Relaxed structures from a DFT study of the etch step (*O)3Si(OH) + HF(g) + HF(g) → (*O)2SiF(OH) + *OH + HF(g) (HF breaking the Si-O back bond, with a second HF as the proton's relay) on amorphous SiO2 with 1.4 free OH per nm²

They can include metastable forms, forms that only their symmetry keeps from distorting, and reference structures, such as a clean host or a free molecule. Many lattices were held, and may come from another functional. Learned potentials proposed many of the starting structures, and made any amorphous part.

A slab (2 F, 10 H, 58 O and 29 Si atoms), relaxed in r2SCAN+rVV10 with the first 34 atoms held:
99
Lattice="12.0481 0 0 -0.1842 12.0409 0 0 0 27.5" pbc="T T F"
H 6.495 8.504 6
H 1.397 2.37 6.221
H 5.891 4.253 6.189
H 11.44 11.547 6.235
O 0.269 11.591 6.618
O 0.771 2.226 6.933
O 8.161 3.645 7.092
H 10.633 4.226 7.212
Si 6.606 3.958 7.436
Si 6.571 8.685 7.449
Si 0.771 0.764 7.654
O 7.192 10.182 7.743
H 2.94 4.14 7.884
Si 9.444 3.98 8.027
O 5.941 2.668 8.148
O 7.549 7.546 8.092
O 5.076 8.57 8.086
O 2.237 0.405 8.21
O 6.488 5.182 8.481
O 9.145 0.083 8.704
O 11.695 0.874 8.784
O 9.067 5.368 8.81
O 3.884 10.753 8.875
O 9.703 2.679 8.951
Si 7.654 6.183 8.968
Si 7.948 10.878 9
Si 3.326 0.06 9.347
Si 10.2 1.178 9.301
Si 4.285 9.267 9.312
O 8.806 9.659 9.647
O 2.968 8.441 9.835
O 6.863 11.426 10.101
O 5.329 9.28 10.562
O 2.308 11.819 10.685
Si 2.976 4.291 9.355
O 3.06 5.884 9.524
Si 5.341 2.507 9.635
O 4.485 1.142 9.653
O 4.333 3.699 10.006
O 1.742 3.633 10.203
O 7.398 6.4 10.555
Si 2.867 7.041 10.605
O 6.591 2.652 10.65
O 10.464 1.073 10.869
O 1.411 6.811 11.286
Si 9.111 9.527 11.277
O 9.172 3.246 11.544
O 4.098 7.12 11.668
O 10.528 10.166 11.725
Si 7.072 11.624 11.682
Si 7.734 2.521 11.762
Si 1.369 3.315 11.763
O 9.022 7.994 11.783
O 8.112 0.942 11.856
Si 10.456 2.293 11.924
O 11.81 3.156 11.88
Si 7.74 7.013 12.015
Si 5.053 8.42 11.955
O 7.958 10.341 12.085
Si 2.033 0.291 12.164
O 2.096 1.93 12.23
O 6.458 7.876 12.515
O 0.318 11.903 12.502
O 5.794 11.92 12.647
O 1.788 4.624 12.671
Si 1.213 6.157 12.759
O 4.306 9.384 13.009
Si 11.333 10.759 13.011
O 8.068 5.899 13.149
O 7.224 2.979 13.199
O 10.214 1.582 13.333
O 11.739 6.117 13.329
O 2.828 11.637 13.258
O 0.211 9.539 13.561
O 1.933 7.29 13.71
Si 3.619 10.438 14.023
Si 9.337 0.517 14.236
O 10.264 11.321 14.153
Si 6.268 0.076 14.282
O 7.701 11.71 14.316
Si 1.211 8.584 14.403
Si 7.544 2.643 14.759
Si 8.257 5.69 14.759
Si 11.405 6.285 14.92
O 2.469 9.558 14.869
O 4.858 11.169 14.868
O 6.261 1.573 14.99
O 9.802 6.138 15.119
O 8.826 1.74 15.252
O 7.848 4.168 15.292
O 0.071 7.784 15.382
O 7.251 6.73 15.481
O 0.142 5.146 15.733
H 7.073 6.628 16.418
H 0.126 5.174 16.707
H 11.885 8.114 16.858
F 11.733 8.172 17.818
H 11.887 6.689 18.304
F -0.076 5.743 18.38

A slab (2 F, 10 H, 58 O and 29 Si atoms), relaxed in r2SCAN+rVV10 with the first 34 atoms held:
99
Lattice="12.0481 0 0 -0.1842 12.0409 0 0 0 27.5" pbc="T T F"
H 6.495 8.504 6
H 1.397 2.37 6.221
H 5.891 4.253 6.189
H 11.44 11.547 6.235
O 0.269 11.591 6.618
O 0.771 2.226 6.933
O 8.161 3.645 7.092
H 10.633 4.226 7.212
Si 6.606 3.958 7.436
Si 6.571 8.685 7.449
Si 0.771 0.764 7.654
O 7.192 10.182 7.743
H 2.94 4.14 7.884
Si 9.444 3.98 8.027
O 5.941 2.668 8.148
O 7.549 7.546 8.092
O 5.076 8.57 8.086
O 2.237 0.405 8.21
O 6.488 5.182 8.481
O 9.145 0.083 8.704
O 11.695 0.874 8.784
O 9.067 5.368 8.81
O 3.884 10.753 8.875
O 9.703 2.679 8.951
Si 7.654 6.183 8.968
Si 7.948 10.878 9
Si 3.326 0.06 9.347
Si 10.2 1.178 9.301
Si 4.285 9.267 9.312
O 8.806 9.659 9.647
O 2.968 8.441 9.835
O 6.863 11.426 10.101
O 5.329 9.28 10.562
O 2.308 11.819 10.685
Si 2.951 4.301 9.367
O 4.472 1.152 9.649
Si 5.326 2.515 9.628
O 2.972 5.891 9.581
O 4.325 3.717 9.997
O 1.728 3.641 10.227
O 7.334 6.418 10.536
O 6.579 2.627 10.637
Si 2.837 7.066 10.653
O 10.471 1.094 10.875
Si 9.122 9.482 11.29
O 1.416 6.925 11.417
O 9.133 3.248 11.544
Si 7.714 2.492 11.749
O 4.095 7.119 11.687
Si 7.092 11.598 11.676
Si 1.328 3.359 11.788
O 8.975 7.942 11.788
O 10.548 10.066 11.81
O 8.126 0.92 11.856
Si 10.434 2.321 11.93
O 11.767 3.21 11.881
Si 5.036 8.432 11.94
Si 7.656 7.001 12.008
O 7.981 10.323 12.083
Si 2.033 0.305 12.165
O 2.017 1.946 12.24
O 6.434 7.927 12.534
O 0.362 11.802 12.541
O 5.807 11.87 12.627
O 1.733 4.675 12.706
Si 1.117 6.208 12.847
O 4.266 9.432 12.917
O 7.795 5.816 13.102
Si 11.333 10.713 13.097
O 7.163 2.914 13.178
O 11.588 6.03 13.193
O 2.918 11.754 13.237
O 10.212 1.624 13.352
O 0.142 9.528 13.819
O 1.698 7.285 13.944
Si 3.68 10.509 13.954
Si 9.319 0.558 14.233
O 10.247 11.365 14.168
Si 6.282 0 14.257
O 7.715 11.7 14.312
Si 10.846 6.073 14.637
Si 1.302 8.726 14.637
O 9.606 5.061 14.729
Si 8.012 5.389 14.665
F 10.217 7.559 14.718
Si 7.349 2.558 14.752
O 2.599 9.681 14.829
O 4.928 11.083 14.859
O 6.135 1.47 14.967
O 8.719 1.782 15.216
O 7.278 4.072 15.334
O 7.559 6.663 15.557
O 11.82 5.809 15.88
H 10.029 8.779 15.944
O 0.759 8.327 16.117
H 0.305 6.578 16.158
H 7.212 6.485 16.434
H 0.018 8.839 16.482
F 10.323 9.325 16.647

A slab (2 F, 10 H, 58 O and 29 Si atoms), relaxed in r2SCAN+rVV10 with the first 34 atoms held:
99
Lattice="12.0481 0 0 -0.1842 12.0409 0 0 0 27.5" pbc="T T F"
H 6.495 8.504 6
H 1.397 2.37 6.221
H 5.891 4.253 6.189
H 11.44 11.547 6.235
O 0.269 11.591 6.618
O 0.771 2.226 6.933
O 8.161 3.645 7.092
H 10.633 4.226 7.212
Si 6.606 3.958 7.436
Si 6.571 8.685 7.449
Si 0.771 0.764 7.654
O 7.192 10.182 7.743
H 2.94 4.14 7.884
Si 9.444 3.98 8.027
O 5.941 2.668 8.148
O 7.549 7.546 8.092
O 5.076 8.57 8.086
O 2.237 0.405 8.21
O 6.488 5.182 8.481
O 9.145 0.083 8.704
O 11.695 0.874 8.784
O 9.067 5.368 8.81
O 3.884 10.753 8.875
O 9.703 2.679 8.951
Si 7.654 6.183 8.968
Si 7.948 10.878 9
Si 3.326 0.06 9.347
Si 10.2 1.178 9.301
Si 4.285 9.267 9.312
O 8.806 9.659 9.647
O 2.968 8.441 9.835
O 6.863 11.426 10.101
O 5.329 9.28 10.562
O 2.308 11.819 10.685
Si 2.981 4.284 9.367
Si 5.354 2.501 9.635
O 3.043 5.878 9.553
O 4.487 1.142 9.656
O 4.346 3.695 10.013
O 1.749 3.631 10.226
O 7.377 6.425 10.545
O 6.651 2.629 10.59
Si 2.866 7.047 10.624
O 10.417 1.037 10.878
Si 9.166 9.514 11.241
O 1.425 6.832 11.344
O 10.65 10.076 11.523
O 9.2 3.191 11.684
O 4.111 7.123 11.675
Si 7.112 11.607 11.689
Si 7.718 2.528 11.781
Si 1.359 3.297 11.779
O 9.035 7.993 11.778
O 8.082 0.954 11.948
O 11.813 3.078 11.898
Si 10.469 2.19 12.014
Si 7.739 7.033 11.996
Si 5.052 8.431 11.958
O 8.066 10.369 12.075
Si 2.05 0.298 12.161
O 2.128 1.934 12.248
O 0.33 11.91 12.44
O 6.471 7.913 12.529
O 1.729 4.613 12.706
O 5.837 11.801 12.675
Si 1.184 6.153 12.8
Si 11.368 10.704 12.839
O 4.285 9.37 13.018
O 7.058 3.075 13.124
O 8.05 5.91 13.116
O 2.84 11.647 13.264
O 10.364 1.443 13.425
O 11.698 6.156 13.357
O 0.315 9.522 13.378
O 1.909 7.24 13.805
O 10.205 11.123 13.896
Si 3.622 10.445 14.029
Si 6.301 0.024 14.304
Si 9.4 0.428 14.367
Si 1.213 8.611 14.357
O 7.717 11.643 14.447
Si 7.445 2.687 14.66
Si 8.17 5.715 14.736
O 6.215 1.56 14.91
Si 11.313 6.428 14.929
O 2.456 9.573 14.868
O 4.864 11.137 14.891
O 8.752 1.842 15.068
O 9.72 6.19 15.105
O 7.746 4.208 15.24
H 7.103 7.606 15.283
O -0.067 7.959 15.307
O 7.15 6.68 15.537
O 0.08 5.46 15.937
H 11.191 9.085 15.936
F 9.874 12.038 16.047
H 11.775 4.583 16.102
H 10.271 11.106 16.065
F 10.772 9.838 16.438

A slab (2 F, 10 H, 58 O and 29 Si atoms), relaxed in r2SCAN+rVV10 with the first 34 atoms held:
99
Lattice="12.0481 0 0 -0.1842 12.0409 0 0 0 27.5" pbc="T T F"
H 6.495 8.504 6
H 1.397 2.37 6.221
H 5.891 4.253 6.189
H 11.44 11.547 6.235
O 0.269 11.591 6.618
O 0.771 2.226 6.933
O 8.161 3.645 7.092
H 10.633 4.226 7.212
Si 6.606 3.958 7.436
Si 6.571 8.685 7.449
Si 0.771 0.764 7.654
O 7.192 10.182 7.743
H 2.94 4.14 7.884
Si 9.444 3.98 8.027
O 5.941 2.668 8.148
O 7.549 7.546 8.092
O 5.076 8.57 8.086
O 2.237 0.405 8.21
O 6.488 5.182 8.481
O 9.145 0.083 8.704
O 11.695 0.874 8.784
O 9.067 5.368 8.81
O 3.884 10.753 8.875
O 9.703 2.679 8.951
Si 7.654 6.183 8.968
Si 7.948 10.878 9
Si 3.326 0.06 9.347
Si 10.2 1.178 9.301
Si 4.285 9.267 9.312
O 8.806 9.659 9.647
O 2.968 8.441 9.835
O 6.863 11.426 10.101
O 5.329 9.28 10.562
O 2.308 11.819 10.685
Si 2.979 4.283 9.368
Si 5.354 2.501 9.635
O 3.035 5.877 9.557
O 4.486 1.142 9.656
O 4.346 3.696 10.013
O 1.749 3.628 10.227
O 7.38 6.423 10.546
O 6.651 2.628 10.589
Si 2.866 7.049 10.625
O 10.416 1.036 10.877
Si 9.166 9.513 11.24
O 1.425 6.845 11.35
O 10.649 10.077 11.521
O 9.199 3.188 11.689
O 4.112 7.122 11.675
Si 7.112 11.605 11.689
Si 7.716 2.527 11.783
Si 1.356 3.293 11.78
O 9.037 7.992 11.778
O 8.079 0.952 11.949
O 11.811 3.076 11.895
Si 10.468 2.187 12.017
Si 7.743 7.03 11.999
Si 5.056 8.429 11.957
O 8.066 10.367 12.075
Si 2.051 0.296 12.162
O 2.127 1.933 12.25
O 0.333 11.904 12.443
O 6.473 7.911 12.527
O 1.725 4.615 12.703
O 5.838 11.795 12.679
Si 1.179 6.154 12.797
Si 11.368 10.7 12.839
O 4.286 9.366 13.017
O 7.049 3.073 13.122
O 8.057 5.91 13.12
O 2.843 11.646 13.263
O 10.368 1.426 13.418
O 11.696 6.167 13.358
O 0.32 9.509 13.362
O 1.909 7.224 13.823
O 10.21 11.11 13.904
Si 3.627 10.445 14.027
Si 6.306 0.02 14.307
Si 9.404 0.424 14.368
Si 1.216 8.612 14.351
O 7.721 11.635 14.451
Si 7.446 2.686 14.656
Si 8.18 5.711 14.742
O 6.216 1.556 14.909
Si 11.312 6.426 14.932
O 2.459 9.57 14.864
O 4.868 11.132 14.893
O 8.75 1.837 15.055
O 9.724 6.205 15.107
O 7.742 4.206 15.237
H 7.16 7.612 15.334
O -0.054 7.967 15.317
O 7.155 6.675 15.542
O -0.023 5.377 15.933
F 10.071 0.013 16.047
H 11.232 9.115 15.954
H 10.307 11.136 16.071
H 0.87 5.552 16.237
F 10.86 9.887 16.46

A slab (2 F, 10 H, 58 O and 29 Si atoms), relaxed in r2SCAN+rVV10 with the first 34 atoms held:
99
Lattice="12.0481 0 0 -0.1842 12.0409 0 0 0 27.5" pbc="T T F"
H 6.495 8.504 6
H 1.397 2.37 6.221
H 5.891 4.253 6.189
H 11.44 11.547 6.235
O 0.269 11.591 6.618
O 0.771 2.226 6.933
O 8.161 3.645 7.092
H 10.633 4.226 7.212
Si 6.606 3.958 7.436
Si 6.571 8.685 7.449
Si 0.771 0.764 7.654
O 7.192 10.182 7.743
H 2.94 4.14 7.884
Si 9.444 3.98 8.027
O 5.941 2.668 8.148
O 7.549 7.546 8.092
O 5.076 8.57 8.086
O 2.237 0.405 8.21
O 6.488 5.182 8.481
O 9.145 0.083 8.704
O 11.695 0.874 8.784
O 9.067 5.368 8.81
O 3.884 10.753 8.875
O 9.703 2.679 8.951
Si 7.654 6.183 8.968
Si 7.948 10.878 9
Si 3.326 0.06 9.347
Si 10.2 1.178 9.301
Si 4.285 9.267 9.312
O 8.806 9.659 9.647
O 2.968 8.441 9.835
O 6.863 11.426 10.101
O 5.329 9.28 10.562
O 2.308 11.819 10.685
Si 2.977 4.292 9.353
O 3.06 5.885 9.524
Si 5.34 2.507 9.634
O 4.483 1.143 9.653
O 4.332 3.699 10.007
O 1.741 3.638 10.202
O 6.589 2.651 10.648
O 7.397 6.399 10.555
Si 2.868 7.042 10.605
O 10.47 1.081 10.871
O 1.412 6.81 11.285
Si 9.105 9.523 11.28
O 9.166 3.254 11.535
O 4.098 7.12 11.669
O 10.523 10.167 11.729
Si 7.073 11.626 11.682
O 8.122 0.942 11.842
Si 7.733 2.519 11.756
Si 1.367 3.318 11.759
O 9.024 7.989 11.774
Si 10.452 2.308 11.916
O 11.807 3.17 11.88
Si 7.747 7.005 12.019
Si 5.058 8.417 11.955
O 7.95 10.337 12.084
Si 2.031 0.292 12.162
O 2.09 1.933 12.23
O 6.459 7.867 12.52
O 0.316 11.907 12.498
O 5.789 11.934 12.637
O 1.785 4.624 12.676
Si 1.208 6.157 12.756
O 4.309 9.385 13.005
Si 11.325 10.77 13.01
O 8.079 5.891 13.15
O 7.219 2.963 13.194
O 10.211 1.616 13.337
O 11.734 6.112 13.328
O 2.825 11.639 13.256
O 0.2 9.555 13.582
O 1.924 7.288 13.713
Si 3.621 10.439 14.018
O 10.261 11.351 14.143
Si 9.33 0.54 14.228
Si 6.261 0.086 14.273
O 7.697 11.743 14.292
Si 1.21 8.588 14.399
Si 7.527 2.645 14.761
Si 8.236 5.686 14.776
Si 11.398 6.295 14.922
F 8.448 8.971 14.931
O 2.469 9.559 14.861
O 4.858 11.172 14.86
O 6.246 1.577 14.995
O 9.808 6.09 15.121
O 8.822 1.754 15.257
O 7.824 4.165 15.286
O 0.052 7.783 15.363
H 7.452 7.586 15.519
H 9.179 9.167 15.513
O 7.253 6.641 15.613
O 0.17 5.25 15.844
H 11.832 4.385 16.001
H 11.11 8.707 16.079
F 10.422 9.288 16.447

A slab (2 F, 10 H, 58 O and 29 Si atoms), relaxed in r2SCAN+rVV10 with the first 34 atoms held:
99
Lattice="12.0481 0 0 -0.1842 12.0409 0 0 0 27.5" pbc="T T F"
H 6.495 8.504 6
H 1.397 2.37 6.221
H 5.891 4.253 6.189
H 11.44 11.547 6.235
O 0.269 11.591 6.618
O 0.771 2.226 6.933
O 8.161 3.645 7.092
H 10.633 4.226 7.212
Si 6.606 3.958 7.436
Si 6.571 8.685 7.449
Si 0.771 0.764 7.654
O 7.192 10.182 7.743
H 2.94 4.14 7.884
Si 9.444 3.98 8.027
O 5.941 2.668 8.148
O 7.549 7.546 8.092
O 5.076 8.57 8.086
O 2.237 0.405 8.21
O 6.488 5.182 8.481
O 9.145 0.083 8.704
O 11.695 0.874 8.784
O 9.067 5.368 8.81
O 3.884 10.753 8.875
O 9.703 2.679 8.951
Si 7.654 6.183 8.968
Si 7.948 10.878 9
Si 3.326 0.06 9.347
Si 10.2 1.178 9.301
Si 4.285 9.267 9.312
O 8.806 9.659 9.647
O 2.968 8.441 9.835
O 6.863 11.426 10.101
O 5.329 9.28 10.562
O 2.308 11.819 10.685
Si 2.979 4.29 9.355
O 3.067 5.884 9.521
Si 5.342 2.505 9.635
O 4.485 1.141 9.652
O 4.336 3.698 10.008
O 1.745 3.635 10.204
O 6.596 2.642 10.644
O 7.392 6.403 10.553
Si 2.868 7.04 10.603
O 10.459 1.071 10.869
O 1.412 6.808 11.278
Si 9.11 9.526 11.277
O 9.169 3.243 11.546
O 4.101 7.119 11.666
O 10.527 10.163 11.727
Si 7.069 11.623 11.683
Si 7.731 2.519 11.763
Si 1.365 3.317 11.763
O 9.018 7.994 11.784
O 8.112 0.939 11.868
Si 10.455 2.292 11.924
O 11.806 3.156 11.871
Si 7.741 7.007 12.014
Si 5.053 8.419 11.955
O 7.955 10.338 12.086
Si 2.031 0.29 12.164
O 2.089 1.93 12.23
O 6.459 7.875 12.525
O 0.319 11.896 12.504
O 5.79 11.918 12.646
O 1.776 4.627 12.671
Si 1.205 6.163 12.754
O 4.31 9.381 13.013
Si 11.329 10.756 13.015
O 8.07 5.895 13.145
O 7.207 2.983 13.191
O 10.221 1.579 13.333
O 11.728 6.142 13.316
O 2.829 11.636 13.256
O 0.198 9.534 13.576
O 1.932 7.294 13.7
Si 3.616 10.437 14.024
O 10.252 11.32 14.149
Si 9.329 0.521 14.231
Si 6.261 0.08 14.282
O 7.694 11.706 14.324
Si 1.208 8.579 14.409
Si 7.531 2.653 14.752
Si 8.245 5.695 14.769
Si 11.391 6.293 14.91
O 2.467 9.557 14.867
O 4.858 11.165 14.868
O 6.252 1.577 14.983
O 9.783 6.19 15.106
O 8.815 1.748 15.237
O 7.841 4.175 15.278
O 0.085 7.77 15.394
H 7.307 7.578 15.541
O 7.214 6.625 15.597
O 0.103 5.117 15.687
H 0.098 5.08 16.662
H 0.046 7.96 16.935
F 0.017 7.954 17.903
H 0.032 6.431 18.334
F 0.013 5.48 18.354

A slab (1 F, 9 H, 58 O and 29 Si atoms), relaxed in r2SCAN+rVV10 with the first 34 atoms held:
97
Lattice="12.0481 0 0 -0.1842 12.0409 0 0 0 27.5" pbc="T T F"
H 6.495 8.504 6
H 1.397 2.37 6.221
H 5.891 4.253 6.189
H 11.44 11.547 6.235
O 0.269 11.591 6.618
O 0.771 2.226 6.933
O 8.161 3.645 7.092
H 10.633 4.226 7.212
Si 6.606 3.958 7.436
Si 6.571 8.685 7.449
Si 0.771 0.764 7.654
O 7.192 10.182 7.743
H 2.94 4.14 7.884
Si 9.444 3.98 8.027
O 5.941 2.668 8.148
O 7.549 7.546 8.092
O 5.076 8.57 8.086
O 2.237 0.405 8.21
O 6.488 5.182 8.481
O 9.145 0.083 8.704
O 11.695 0.874 8.784
O 9.067 5.368 8.81
O 3.884 10.753 8.875
O 9.703 2.679 8.951
Si 7.654 6.183 8.968
Si 7.948 10.878 9
Si 3.326 0.06 9.347
Si 10.2 1.178 9.301
Si 4.285 9.267 9.312
O 8.806 9.659 9.647
O 2.968 8.441 9.835
O 6.863 11.426 10.101
O 5.329 9.28 10.562
O 2.308 11.819 10.685
Si 2.956 4.301 9.367
O 4.472 1.15 9.648
Si 5.327 2.513 9.627
O 2.982 5.891 9.577
O 4.328 3.714 9.998
O 1.731 3.643 10.225
O 7.333 6.417 10.535
O 6.585 2.617 10.63
Si 2.841 7.065 10.65
O 10.47 1.095 10.875
Si 9.118 9.482 11.291
O 1.417 6.922 11.408
O 9.131 3.247 11.544
Si 7.713 2.49 11.749
O 4.097 7.121 11.687
Si 7.089 11.598 11.676
Si 1.328 3.361 11.785
O 8.973 7.943 11.789
O 10.54 10.072 11.818
O 8.129 0.917 11.864
Si 10.434 2.324 11.928
O 11.766 3.215 11.874
Si 5.039 8.432 11.941
Si 7.659 6.993 12.009
O 7.973 10.319 12.084
Si 2.029 0.305 12.163
O 2.013 1.946 12.237
O 6.437 7.923 12.537
O 0.359 11.801 12.543
O 5.803 11.876 12.626
O 1.732 4.676 12.703
Si 1.112 6.206 12.838
O 4.271 9.431 12.922
O 7.806 5.819 13.108
Si 11.326 10.717 13.103
O 7.146 2.913 13.169
O 11.585 6.044 13.184
O 2.916 11.754 13.233
O 10.221 1.622 13.348
O 0.136 9.534 13.829
O 1.702 7.288 13.93
Si 3.68 10.513 13.952
Si 9.312 0.569 14.226
O 10.243 11.372 14.181
Si 6.278 0.012 14.257
O 7.709 11.703 14.316
Si 10.87 6.04 14.646
Si 1.304 8.722 14.62
Si 7.34 2.576 14.747
O 9.629 5.024 14.707
Si 8.04 5.393 14.682
F 10.257 7.51 14.828
O 2.592 9.687 14.826
O 4.925 11.09 14.858
O 6.131 1.479 14.967
O 8.712 1.793 15.202
O 7.276 4.087 15.321
H 7.931 7.472 15.472
O 7.596 6.593 15.666
O 11.891 5.69 15.835
O 0.771 8.292 16.103
H 0.363 6.441 16.161
H 0.159 8.882 16.548

A slab (1 F, 9 H, 58 O and 29 Si atoms), relaxed in r2SCAN+rVV10 with the first 34 atoms held:
97
Lattice="12.0481 0 0 -0.1842 12.0409 0 0 0 27.5" pbc="T T F"
H 6.495 8.504 6
H 1.397 2.37 6.221
H 5.891 4.253 6.189
H 11.44 11.547 6.235
O 0.269 11.591 6.618
O 0.771 2.226 6.933
O 8.161 3.645 7.092
H 10.633 4.226 7.212
Si 6.606 3.958 7.436
Si 6.571 8.685 7.449
Si 0.771 0.764 7.654
O 7.192 10.182 7.743
H 2.94 4.14 7.884
Si 9.444 3.98 8.027
O 5.941 2.668 8.148
O 7.549 7.546 8.092
O 5.076 8.57 8.086
O 2.237 0.405 8.21
O 6.488 5.182 8.481
O 9.145 0.083 8.704
O 11.695 0.874 8.784
O 9.067 5.368 8.81
O 3.884 10.753 8.875
O 9.703 2.679 8.951
Si 7.654 6.183 8.968
Si 7.948 10.878 9
Si 3.326 0.06 9.347
Si 10.2 1.178 9.301
Si 4.285 9.267 9.312
O 8.806 9.659 9.647
O 2.968 8.441 9.835
O 6.863 11.426 10.101
O 5.329 9.28 10.562
O 2.308 11.819 10.685
Si 2.956 4.303 9.367
O 4.473 1.15 9.647
Si 5.326 2.513 9.627
O 2.989 5.893 9.575
O 4.326 3.713 9.999
O 1.729 3.652 10.228
O 7.331 6.416 10.536
O 6.583 2.62 10.631
Si 2.842 7.065 10.65
O 10.471 1.095 10.875
Si 9.122 9.486 11.292
O 1.418 6.914 11.404
O 9.133 3.249 11.542
Si 7.715 2.49 11.747
O 4.095 7.122 11.689
Si 7.09 11.599 11.676
Si 1.328 3.362 11.786
O 8.971 7.944 11.789
O 10.543 10.071 11.816
O 8.129 0.919 11.861
Si 10.435 2.323 11.927
O 11.765 3.217 11.878
Si 5.033 8.437 11.944
Si 7.654 7.001 12.005
O 7.973 10.32 12.084
Si 2.028 0.305 12.165
O 2.013 1.948 12.235
O 6.432 7.925 12.541
O 0.356 11.808 12.543
O 5.802 11.878 12.622
O 1.729 4.675 12.712
Si 1.121 6.212 12.841
O 4.267 9.439 12.919
O 7.806 5.825 13.11
Si 11.337 10.707 13.108
O 7.155 2.918 13.17
O 11.585 6.029 13.178
O 2.917 11.761 13.234
O 10.214 1.633 13.353
O 0.154 9.526 13.806
O 1.68 7.286 13.939
Si 3.667 10.512 13.957
Si 9.313 0.563 14.225
O 10.242 11.373 14.17
Si 6.273 0.008 14.252
O 7.706 11.706 14.312
Si 10.823 6.068 14.598
Si 7.337 2.568 14.745
O 9.597 5.046 14.746
Si 7.996 5.397 14.684
Si 1.291 8.724 14.668
F 10.233 7.535 14.765
O 2.589 9.691 14.83
O 4.923 11.087 14.855
O 6.126 1.478 14.961
O 8.711 1.792 15.206
O 7.261 4.079 15.326
H 7.79 7.489 15.441
O 7.535 6.59 15.667
O 11.886 5.79 15.805
O 0.774 8.421 16.16
H 0.516 7.507 16.341
H 11.621 5.132 16.455

A slab (1 F, 9 H, 58 O and 29 Si atoms), relaxed in r2SCAN+rVV10 with the first 34 atoms held:
97
Lattice="12.0481 0 0 -0.1842 12.0409 0 0 0 27.5" pbc="T T F"
H 6.495 8.504 6
H 1.397 2.37 6.221
H 5.891 4.253 6.189
H 11.44 11.547 6.235
O 0.269 11.591 6.618
O 0.771 2.226 6.933
O 8.161 3.645 7.092
H 10.633 4.226 7.212
Si 6.606 3.958 7.436
Si 6.571 8.685 7.449
Si 0.771 0.764 7.654
O 7.192 10.182 7.743
H 2.94 4.14 7.884
Si 9.444 3.98 8.027
O 5.941 2.668 8.148
O 7.549 7.546 8.092
O 5.076 8.57 8.086
O 2.237 0.405 8.21
O 6.488 5.182 8.481
O 9.145 0.083 8.704
O 11.695 0.874 8.784
O 9.067 5.368 8.81
O 3.884 10.753 8.875
O 9.703 2.679 8.951
Si 7.654 6.183 8.968
Si 7.948 10.878 9
Si 3.326 0.06 9.347
Si 10.2 1.178 9.301
Si 4.285 9.267 9.312
O 8.806 9.659 9.647
O 2.968 8.441 9.835
O 6.863 11.426 10.101
O 5.329 9.28 10.562
O 2.308 11.819 10.685
Si 2.951 4.298 9.368
O 4.472 1.151 9.647
Si 5.326 2.513 9.627
O 2.967 5.887 9.585
O 4.328 3.716 9.998
O 1.729 3.629 10.221
O 7.336 6.417 10.536
O 6.585 2.613 10.63
Si 2.839 7.067 10.654
O 10.47 1.095 10.876
Si 9.118 9.486 11.29
O 1.42 6.941 11.42
O 9.132 3.244 11.546
Si 7.713 2.487 11.749
O 4.101 7.117 11.684
Si 7.086 11.596 11.677
Si 1.33 3.36 11.786
O 8.974 7.946 11.798
O 10.538 10.078 11.807
O 8.129 0.914 11.872
Si 10.436 2.321 11.931
O 11.766 3.216 11.885
Si 5.035 8.433 11.941
Si 7.657 7 12.006
O 7.968 10.316 12.084
Si 2.028 0.299 12.167
O 2.007 1.942 12.24
O 6.434 7.924 12.54
O 0.362 11.789 12.553
O 5.797 11.875 12.621
O 1.744 4.681 12.687
Si 1.118 6.212 12.843
O 4.27 9.433 12.917
O 7.805 5.829 13.114
Si 11.328 10.7 13.106
O 7.147 2.919 13.168
O 11.579 6.007 13.16
O 2.921 11.755 13.233
O 10.219 1.63 13.357
O 0.109 9.494 13.811
O 1.645 7.275 13.968
Si 3.664 10.502 13.954
Si 9.304 0.561 14.219
O 10.229 11.366 14.166
Si 6.264 0.002 14.253
O 7.698 11.7 14.315
Si 10.98 5.722 14.632
Si 7.325 2.567 14.744
O 9.605 4.905 14.662
Si 8.037 5.364 14.668
Si 1.27 8.724 14.677
O 2.58 9.676 14.812
O 4.918 11.079 14.856
O 6.117 1.473 14.958
O 8.7 1.789 15.2
O 7.25 4.079 15.325
F 10.635 7.155 15.264
H 7.879 7.469 15.425
O 0.079 4.998 15.503
O 7.689 6.566 15.686
H 11.873 4.394 16.204
O 0.813 8.509 16.207
H -0.022 8.054 16.342
